Relaxed structures: Pmmn Cu3Al(100) on Pnma TiSi(110)

5 cells of Cu3Al(100) on 3 of TiSi(110), with [010] along [001]; the film is strained by −0.7% and −2.1% in the plane and +0.8% along its normal. The learned potential PET-MAD placed the film on the substrate, for up to three pairs of terminations. DFT then relaxed up to 6 Å on each side of the interface, with the rest of the substrate held and the rest of the film rigid, and the same atoms of each slab alone.

The interface (30 Al, 90 Cu, 48 Si and 48 Ti atoms), relaxed in r2SCAN+rVV10:
216
Lattice="4.9881 0 0 0 22.3298 0 0 0 38.4" pbc="T T F"
Si 1.836 0.611 6.989
Si 1.836 8.054 6.989
Si 1.836 15.497 6.989
Ti 4.349 0.014 7.606
Ti 4.349 7.457 7.606
Ti 4.349 14.901 7.606
Ti 0.602 2.746 8.107
Ti 0.602 10.189 8.107
Ti 0.602 17.632 8.107
Si 3.133 2.145 8.19
Si 3.133 9.588 8.19
Si 3.133 17.031 8.19
Si 0.633 5.261 8.46
Si 0.633 12.705 8.46
Si 0.633 20.148 8.46
Ti 3.092 4.509 9.118
Ti 3.092 11.953 9.118
Ti 3.092 19.396 9.118
Ti 1.853 7.362 9.517
Ti 1.853 14.805 9.517
Ti 1.853 22.248 9.517
Si 4.268 6.593 9.937
Si 4.268 14.037 9.937
Si 4.268 21.48 9.937
Si 1.816 2.371 10.241
Si 1.816 9.814 10.241
Si 1.816 17.257 10.241
Ti 4.36 1.622 10.615
Ti 4.36 9.065 10.615
Ti 4.36 16.509 10.615
Ti 0.645 4.509 11.056
Ti 0.645 11.952 11.056
Ti 0.645 19.396 11.056
Si 3.232 3.751 11.523
Si 3.232 11.195 11.523
Si 3.232 18.638 11.523
Si 0.725 6.955 11.789
Si 0.725 14.399 11.789
Si 0.725 21.842 11.789
Ti 3.129 6.202 12.21
Ti 3.129 13.646 12.21
Ti 3.129 21.089 12.21
Ti 1.855 1.627 12.661
Ti 1.855 9.07 12.661
Ti 1.855 16.513 12.661
Si 4.266 0.879 13.079
Si 4.266 8.322 13.079
Si 4.266 15.765 13.079
Si 1.772 4.101 13.357
Si 1.772 11.544 13.357
Si 1.772 18.987 13.357
Ti 4.349 3.353 13.775
Ti 4.349 10.796 13.775
Ti 4.349 18.239 13.775
Ti 0.632 6.237 14.226
Ti 0.614 13.666 14.232
Ti 0.644 21.126 14.243
Si 3.225 5.475 14.647
Si 3.189 12.922 14.655
Si 3.225 20.368 14.662
Si 0.706 8.704 14.943
Si 0.724 16.123 14.945
Si 0.725 1.269 14.963
Ti 3.127 7.953 15.319
Ti 3.148 0.511 15.372
Ti 3.134 15.371 15.394
Ti 1.878 18.252 15.816
Ti 1.874 3.395 15.878
Ti 1.824 10.844 15.85
Si 4.25 10.078 16.22
Si 4.301 17.506 16.219
Si 4.298 2.64 16.299
Si 1.778 5.894 16.442
Si 1.748 13.333 16.49
Si 1.785 20.748 16.5
Ti 4.348 5.134 16.93
Ti 4.309 12.538 16.891
Ti 4.381 19.969 16.925
Ti 0.584 7.96 17.422
Ti 0.557 15.348 17.413
Ti 0.686 0.556 17.459
Si 3.058 7.354 17.795
Si 3.185 22.089 17.873
Si 3.105 14.584 18.076
Si 0.576 10.361 18.204
Si 0.715 17.733 18.161
Si 0.666 3.057 18.263
Ti 3.03 9.777 18.431
Ti 3.15 17.085 18.388
Ti 3.093 2.218 18.511
Ti 1.939 5.242 18.814
Ti 1.698 12.499 18.822
Ti 1.927 19.839 18.821
Si 4.53 6.28 19.25
Si 4.17 12.068 19.361
Si 4.349 19.283 19.404
Cu 4.569 21.75 19.718
Cu 1.56 15.224 20.033
Cu 4.402 4.021 20.076
Al 2.009 22.151 20.23
Cu 0.623 1.762 20.288
Cu 3.998 15.33 20.454
Cu 0.289 17.404 20.569
Al 1.991 8.26 20.727
Cu 4.477 8.317 20.679
Cu 0.716 10.568 20.673
Cu 3.169 10.561 20.93
Al 2.686 17.694 20.931
Cu 3.3 1.688 21.035
Al 2.007 3.768 21.041
Cu 0.258 13.222 21.044
Cu 0.771 6.024 21.136
Cu 3.212 6.063 21.111
Al 2.687 13.203 21.181
Cu 0.824 19.988 21.158
Cu 3.286 20.252 21.232
Cu 1.006 0.295 22.685
Al 4.752 2.532 22.85
Cu 2.405 15.976 22.774
Al 4.898 16.021 22.825
Cu 0.91 9.28 22.872
Cu 1.129 18.19 22.935
Cu 3.49 0.262 23.005
Cu 3.406 9.253 22.978
Cu 2.154 11.511 22.997
Al 4.647 11.531 22.954
Cu 2.23 2.489 23.128
Cu 3.477 4.72 23.095
Cu 2.115 7.022 23.07
Al 4.607 7.034 23.075
Cu 3.741 13.855 23.136
Cu 3.631 18.252 23.08
Cu 0.987 4.731 23.153
Cu 1.21 13.814 23.159
Cu 2.174 20.416 23.244
Al 4.71 20.455 23.253
Cu 0.96 1.712 25.1
Cu 3.478 1.727 25.137
Cu 4.713 3.938 25.146
Al 2.235 8.455 25.12
Cu 4.739 8.467 25.116
Cu 0.997 10.673 25.089
Cu 3.506 10.666 25.119
Cu 1.013 15.183 25.13
Cu 3.515 15.182 25.139
Al 2.269 17.375 25.086
Cu 4.769 17.391 25.13
Al 2.228 3.957 25.205
Cu 0.948 6.205 25.172
Cu 3.448 6.197 25.165
Al 2.347 12.9 25.159
Cu 4.826 12.915 25.176
Cu 0.97 19.574 25.207
Cu 3.466 19.599 25.233
Al 2.224 21.875 25.166
Cu 4.733 21.882 25.19
Cu 1.001 0.311 27.259
Cu 3.491 0.314 27.26
Cu 2.247 2.54 27.26
Al 4.741 2.536 27.259
Cu 1.001 4.777 27.259
Cu 3.491 4.78 27.26
Cu 2.247 7.006 27.26
Al 4.741 7.002 27.259
Cu 1.001 9.243 27.259
Cu 3.491 9.246 27.26
Cu 2.247 11.472 27.26
Al 4.741 11.468 27.259
Cu 1.001 13.709 27.259
Cu 3.491 13.711 27.26
Cu 2.247 15.938 27.26
Al 4.741 15.934 27.259
Cu 1.001 18.175 27.259
Cu 3.491 18.177 27.26
Cu 2.247 20.404 27.26
Al 4.741 20.4 27.259
Cu 0.994 1.761 29.345
Cu 3.503 1.759 29.346
Cu 4.743 3.985 29.34
Cu 0.994 6.227 29.345
Cu 3.503 6.225 29.346
Cu 4.743 8.451 29.34
Cu 0.994 10.693 29.345
Cu 3.503 10.691 29.346
Cu 4.743 12.917 29.34
Cu 0.994 15.159 29.345
Cu 3.503 15.157 29.346
Cu 4.743 17.383 29.34
Cu 0.994 19.625 29.345
Cu 3.503 19.623 29.346
Cu 4.743 21.849 29.34
Al 2.251 3.999 29.352
Al 2.251 8.465 29.352
Al 2.251 12.931 29.352
Al 2.251 17.397 29.352
Al 2.251 21.863 29.352
Cu 0.995 0.312 31.437
Cu 3.488 0.313 31.439
Cu 2.243 2.546 31.436
Cu 0.995 4.779 31.437
Cu 3.488 4.779 31.439
Cu 2.243 7.012 31.436
Cu 0.995 9.245 31.437
Cu 3.488 9.245 31.439
Cu 2.243 11.478 31.436
Cu 0.995 13.71 31.437
Cu 3.488 13.71 31.439
Cu 2.243 15.944 31.436
Cu 0.995 18.176 31.437
Cu 3.488 18.177 31.439
Cu 2.243 20.41 31.436
Al 4.737 2.55 31.541
Al 4.737 7.016 31.541
Al 4.737 11.482 31.541
Al 4.737 15.948 31.541
Al 4.737 20.414 31.541

The strained slab of Pmmn Cu3Al(100) alone (30 Al and 90 Cu atoms), relaxed in r2SCAN+rVV10:
120
Lattice="4.9881 0 0 0 22.3298 0 0 0 24" pbc="T T F"
Al 2.222 3.928 6.651
Al 2.222 8.394 6.652
Al 2.223 12.86 6.652
Al 2.223 17.326 6.652
Al 2.223 21.792 6.652
Cu 0.973 1.707 6.76
Cu 3.472 1.707 6.761
Cu 4.716 3.94 6.758
Cu 0.973 6.173 6.76
Cu 3.471 6.173 6.76
Cu 4.716 8.406 6.758
Cu 0.973 10.639 6.761
Cu 3.472 10.639 6.76
Cu 4.717 12.872 6.757
Cu 0.974 15.105 6.761
Cu 3.473 15.105 6.76
Cu 4.717 17.337 6.757
Cu 0.974 19.571 6.76
Cu 3.473 19.571 6.76
Cu 4.717 21.803 6.758
Cu 0.984 0.3 8.841
Cu 3.46 0.3 8.842
Al 4.716 2.528 8.845
Cu 0.984 4.766 8.842
Cu 3.459 4.766 8.842
Al 4.716 6.994 8.844
Cu 0.983 9.232 8.842
Cu 3.459 9.232 8.842
Al 4.716 11.46 8.844
Cu 0.984 13.698 8.842
Cu 3.459 13.698 8.841
Al 4.716 15.926 8.844
Cu 0.984 18.164 8.842
Cu 3.46 18.164 8.841
Al 4.716 20.392 8.844
Cu 2.222 2.536 8.863
Cu 2.222 7.002 8.864
Cu 2.222 11.468 8.864
Cu 2.222 15.934 8.864
Cu 2.222 20.4 8.864
Cu 0.972 1.726 10.941
Cu 3.471 1.726 10.941
Al 2.221 3.962 10.943
Cu 4.715 3.977 10.935
Cu 0.972 6.192 10.941
Cu 3.471 6.192 10.941
Al 2.221 8.428 10.943
Cu 4.715 8.442 10.935
Cu 0.972 10.658 10.941
Cu 3.471 10.658 10.941
Al 2.221 12.894 10.943
Cu 4.715 12.909 10.935
Cu 0.972 15.124 10.941
Cu 3.471 15.124 10.941
Al 2.221 17.36 10.943
Cu 4.715 17.374 10.935
Cu 0.972 19.59 10.941
Cu 3.471 19.59 10.941
Al 2.221 21.826 10.943
Cu 4.715 21.84 10.935
Cu 0.975 0.284 13.043
Cu 3.465 0.287 13.045
Cu 2.221 2.513 13.044
Al 4.715 2.509 13.043
Cu 0.975 4.75 13.043
Cu 3.465 4.753 13.045
Cu 2.221 6.979 13.044
Al 4.715 6.975 13.043
Cu 0.975 9.216 13.043
Cu 3.465 9.219 13.045
Cu 2.221 11.445 13.044
Al 4.715 11.441 13.043
Cu 0.975 13.682 13.043
Cu 3.465 13.685 13.045
Cu 2.221 15.911 13.044
Al 4.715 15.907 13.043
Cu 0.975 18.148 13.043
Cu 3.465 18.151 13.045
Cu 2.221 20.377 13.044
Al 4.715 20.373 13.043
Cu 0.967 1.734 15.129
Cu 3.477 1.732 15.13
Al 2.224 3.972 15.136
Cu 4.717 3.958 15.124
Cu 0.967 6.2 15.129
Cu 3.477 6.198 15.13
Al 2.224 8.438 15.136
Cu 4.717 8.424 15.124
Cu 0.967 10.666 15.129
Cu 3.477 10.664 15.13
Al 2.224 12.904 15.136
Cu 4.717 12.89 15.124
Cu 0.967 15.132 15.129
Cu 3.477 15.13 15.13
Al 2.224 17.37 15.136
Cu 4.717 17.356 15.124
Cu 0.967 19.598 15.129
Cu 3.477 19.596 15.13
Al 2.224 21.835 15.136
Cu 4.717 21.822 15.124
Cu 0.969 0.285 17.221
Cu 3.462 0.286 17.223
Cu 2.217 2.519 17.22
Cu 0.969 4.752 17.221
Cu 3.462 4.752 17.223
Cu 2.217 6.985 17.22
Cu 0.969 9.217 17.221
Cu 3.462 9.218 17.223
Cu 2.217 11.451 17.22
Cu 0.969 13.683 17.221
Cu 3.462 13.684 17.223
Cu 2.217 15.917 17.22
Cu 0.969 18.149 17.221
Cu 3.462 18.149 17.223
Cu 2.217 20.383 17.22
Al 4.711 2.523 17.325
Al 4.711 6.989 17.325
Al 4.711 11.455 17.325
Al 4.711 15.921 17.325
Al 4.711 20.387 17.325

The interface (30 Al, 90 Cu, 48 Si and 48 Ti atoms), relaxed in r2SCAN+rVV10:
216
Lattice="4.9881 0 0 0 22.3298 0 0 0 38.4" pbc="T T F"
Ti 1.946 5.649 7.221
Ti 1.946 13.092 7.221
Ti 1.946 20.535 7.221
Si 4.44 4.837 7.293
Si 4.44 12.28 7.293
Si 4.44 19.724 7.293
Si 1.782 0.673 7.517
Si 1.782 8.117 7.517
Si 1.782 15.56 7.517
Ti 4.365 7.326 8.171
Ti 4.365 14.769 8.171
Ti 4.365 22.213 8.171
Ti 0.637 2.788 8.598
Ti 0.637 10.232 8.598
Ti 0.637 17.675 8.598
Si 3.182 2.088 8.768
Si 3.182 9.532 8.768
Si 3.182 16.975 8.768
Si 0.682 5.229 9.281
Si 0.682 12.672 9.281
Si 0.682 20.116 9.281
Ti 3.116 4.489 9.655
Ti 3.116 11.932 9.655
Ti 3.116 19.376 9.655
Ti 1.85 7.371 10.099
Ti 1.85 14.814 10.099
Ti 1.85 22.258 10.099
Si 4.242 6.614 10.562
Si 4.242 14.057 10.562
Si 4.242 21.5 10.562
Si 1.804 2.362 10.796
Si 1.804 9.805 10.796
Si 1.804 17.248 10.796
Ti 4.354 1.622 11.2
Ti 4.354 9.065 11.2
Ti 4.354 16.508 11.2
Ti 0.635 4.475 11.707
Ti 0.635 11.918 11.707
Ti 0.635 19.361 11.707
Si 3.214 3.738 12.103
Si 3.214 11.181 12.103
Si 3.214 18.624 12.103
Si 0.722 6.939 12.374
Si 0.722 14.382 12.374
Si 0.722 21.825 12.374
Ti 3.133 6.191 12.791
Ti 3.133 13.634 12.791
Ti 3.133 21.077 12.791
Ti 1.855 1.627 13.261
Ti 1.855 9.07 13.261
Ti 1.855 16.513 13.261
Si 4.285 0.87 13.698
Si 4.257 8.313 13.667
Si 4.27 15.748 13.688
Si 1.764 11.545 13.946
Si 1.796 4.107 13.96
Si 1.801 18.987 13.954
Ti 4.337 10.807 14.324
Ti 4.384 18.229 14.326
Ti 4.378 3.355 14.36
Ti 0.632 6.212 14.867
Ti 0.601 13.641 14.876
Ti 0.68 21.096 14.874
Si 3.206 5.474 15.308
Si 3.139 12.912 15.293
Si 3.237 20.357 15.268
Si 0.79 1.222 15.541
Si 0.698 8.67 15.503
Si 0.76 16.084 15.523
Ti 3.203 0.48 16.042
Ti 3.085 7.929 15.982
Ti 3.15 15.341 16.032
Ti 1.965 3.359 16.377
Ti 1.782 10.815 16.37
Ti 1.927 18.227 16.373
Si 4.231 10.09 16.694
Si 4.361 17.518 16.726
Si 4.411 2.667 16.793
Si 1.74 5.788 17.243
Si 1.872 20.637 17.249
Si 1.72 13.175 17.318
Ti 4.246 12.495 17.54
Ti 4.44 19.923 17.474
Ti 4.286 5.127 17.672
Ti 0.531 7.986 17.923
Ti 0.785 0.564 18.031
Ti 0.569 15.405 17.987
Si 0.884 3.264 18.65
Si 3.069 7.29 18.556
Si 3.173 14.574 18.625
Si 3.373 21.929 18.595
Ti 2.922 9.822 18.712
Si 0.463 10.47 18.716
Si 0.764 17.959 18.691
Ti 3.208 2.132 18.828
Ti 3.145 17.111 18.758
Cu 0.22 13.414 20.175
Al 1.072 6.333 20.326
Al 1.04 20.101 20.346
Cu 3.54 20.029 20.35
Cu 4.78 4.18 20.489
Cu 4.767 8.747 20.47
Cu 4.067 11.217 20.544
Cu 2.344 4.16 20.577
Cu 3.628 6.366 20.589
Cu 2.711 13.249 20.58
Al 1.45 15.615 20.592
Cu 4.712 22.228 20.592
Cu 2.239 22.257 20.604
Cu 2.227 8.467 20.702
Cu 3.963 15.509 20.68
Al 1.032 1.995 20.752
Al 1.577 11.027 20.846
Cu 4.765 17.855 20.789
Cu 2.266 17.987 20.867
Cu 3.57 2.058 21.15
Cu 1.127 5.099 22.636
Cu 4.927 7.347 22.607
Al 3.645 9.604 22.62
Cu 1.285 14.041 22.594
Cu 2.381 20.69 22.615
Cu 4.892 20.705 22.636
Al 3.638 5.065 22.732
Cu 0.069 11.842 22.718
Cu 2.553 16.295 22.725
Cu 1.112 0.591 22.8
Cu 2.438 7.277 22.771
Cu 1.151 9.54 22.763
Cu 2.574 11.88 22.83
Al 3.792 14.062 22.753
Cu 0.078 16.289 22.763
Al 3.607 0.506 22.898
Cu 2.31 2.901 22.915
Cu 4.899 2.889 22.884
Cu 1.122 18.519 22.87
Al 3.653 18.54 22.862
Al 1.175 6.537 24.818
Cu 4.922 8.748 24.819
Cu 2.45 8.755 24.834
Cu 4.965 13.219 24.828
Al 1.217 15.443 24.836
Al 1.15 2.034 24.929
Cu 3.647 2.061 24.892
Cu 2.418 4.323 24.882
Cu 4.919 4.304 24.878
Cu 3.688 6.537 24.852
Al 1.24 10.986 24.86
Cu 3.745 10.991 24.853
Cu 2.469 13.243 24.87
Cu 3.709 15.478 24.859
Cu 2.412 17.676 24.883
Cu 4.9 17.682 24.904
Al 1.164 19.936 24.863
Cu 3.656 19.961 24.863
Cu 2.386 22.126 24.891
Cu 4.894 22.127 24.891
Cu 1.188 0.623 26.973
Al 3.682 0.62 26.971
Cu 2.432 2.863 26.973
Cu 4.93 2.861 26.971
Cu 1.188 5.089 26.973
Al 3.682 5.085 26.971
Cu 2.432 7.329 26.973
Cu 4.93 7.327 26.971
Cu 1.188 9.555 26.973
Al 3.682 9.551 26.971
Cu 2.432 11.795 26.973
Cu 4.93 11.793 26.971
Cu 1.188 14.021 26.973
Al 3.682 14.017 26.971
Cu 2.432 16.261 26.973
Cu 4.93 16.259 26.971
Cu 1.188 18.487 26.973
Al 3.682 18.483 26.971
Cu 2.432 20.727 26.973
Cu 4.93 20.724 26.971
Al 1.191 2.082 29.064
Cu 3.683 2.068 29.053
Cu 2.444 4.308 29.059
Cu 4.922 4.31 29.057
Al 1.191 6.548 29.064
Cu 3.683 6.535 29.053
Cu 2.444 8.774 29.059
Cu 4.922 8.776 29.057
Al 1.191 11.014 29.064
Cu 3.683 11 29.053
Cu 2.444 13.24 29.059
Cu 4.922 13.242 29.057
Al 1.191 15.48 29.064
Cu 3.683 15.466 29.053
Cu 2.444 17.706 29.059
Cu 4.922 17.708 29.057
Al 1.191 19.946 29.064
Cu 3.683 19.932 29.053
Cu 2.444 22.172 29.059
Cu 4.922 22.174 29.057
Cu 1.183 0.629 31.149
Cu 4.924 2.862 31.149
Cu 1.183 5.095 31.149
Cu 4.924 7.328 31.149
Cu 1.183 9.561 31.149
Cu 4.924 11.794 31.149
Cu 1.183 14.027 31.149
Cu 4.924 16.259 31.149
Cu 1.183 18.493 31.149
Cu 4.924 20.726 31.149
Cu 2.428 2.862 31.151
Cu 2.428 7.328 31.151
Cu 2.428 11.794 31.151
Cu 2.428 16.26 31.151
Cu 2.428 20.726 31.151
Al 3.678 0.633 31.253
Al 3.678 5.099 31.253
Al 3.678 9.565 31.253
Al 3.678 14.031 31.253
Al 3.678 18.497 31.253
